Crystal record: RhClBr2 (C2/m)

This crystal was derived from RhClI2 (C2/m; itself a constructed crystal) by replacing I by Br.

How was it computed?
HSE06+D3: hybrid DFT (VASP), gave the structure
r2SCAN+D3(BJ): meta-GGA DFT (our DFT code), relaxed for itself
MACE-MPA-0+D3(BJ): machine-learned potential, relaxed for itself

Computing times, on virtual CPUs of a shared AMD EPYC server
Method | k-points | One run
HSE06+D3 (VASP) | 2×2×2 | not given
r2SCAN+D3(BJ) (our DFT code) | 5×5×4 | 58 s on 1 CPU
r2SCAN+D3(BJ)-ATM (our DFT code) | 5×5×4 | 33 s on 1 CPU
SCAN+rVV10 (VASP) | 5×5×4 | not given
DD-PBE0 (our DFT code) | 3×3×2 | 50 s on 1 CPU
MACE-MPA-0+D3(BJ) | n/a | under 1 s on 1 CPU
PBEsol+DMFT (w2dynamics) | 6×6×6 | not given
One run is the wall time to compute the 8-atom cell from scratch, at fixed geometry with those k-points, plus any analysis of its bands, orbitals and charges, which differs between methods. One run of DD-PBE0 (our DFT code) leaves out the run for its permittivity. Semilocal runs correct the energies, forces and stresses of HSE06+D3 (VASP) for a coarse k-mesh, and a single run's time leaves them out. DMFT's k-points and times are for primitive cells, which can have fewer atoms, and one run covers its bands and all the iterations of its loop.

The formation energy's elemental references include the Br2 molecule. HSE06+D3 (VASP): In tests on layered crystals, this functional mostly had a layer's own lattice within 1%, but put the layers 2 to 3% too far apart. The HSE06+D3 k-mesh is coarse, which can put its gap about 0.1 eV off.

Where are the atoms?
The crystal is monoclinic (C2/m). Its primitive cell in JSON:
{"lattice_angstrom": [[3.1288, -5.3106, -0.0245], [3.1288, 5.3106, -0.0245], [-1.9024, 0.0, 6.1518]], "species": ["Cl", "Cl", "Rh", "Rh", "Br", "Br", "Br", "Br"], "fractional": [[0.2077, 0.2077, 0.2141], [0.7923, 0.7923, 0.7859], [0.8364, 0.1636, 0.0], [0.1636, 0.8364, 0.0], [0.9183, 0.5691, 0.2259], [0.0817, 0.4309, 0.7741], [0.4309, 0.0817, 0.7741], [0.5691, 0.9183, 0.2259]]}

What does the calculation predict?
Property | Method and value
Band gap (eV) | HSE06+D3 gives 2.78, r2SCAN+D3(BJ) gives 1.54
Formation energy (eV/atom) | r2SCAN+D3(BJ) gives −0.817, MACE-MPA-0+D3(BJ) gives −0.773
Volume per atom (Å³) | HSE06+D3 gives 25.49, r2SCAN+D3(BJ) gives 24.88, MACE-MPA-0+D3(BJ) gives 25.08
Bulk modulus (GPa) | MACE-MPA-0+D3(BJ) gives 29

In HSE06+D3 the valence edge is mainly Rh d and Br p. Dynamical mean-field theory (PBEsol+DMFT in w2dynamics; U = 4.5 eV and J = 0.67 eV on Rh d; a static U of 3 eV on Br p and 4 eV on Cl p) describes the paramagnet at 600 K. Such results depend on U and J, and a gap is typically 0.6 eV off. The paramagnet is an insulator, whose states are 58% Rh d just below the gap and 51% just above. It has a gap of about 1.7 eV and no large unscreened d moment.

What is known of its stability?
At 0 K, HSE06+D3 finds no imaginary vibration at the zone centre.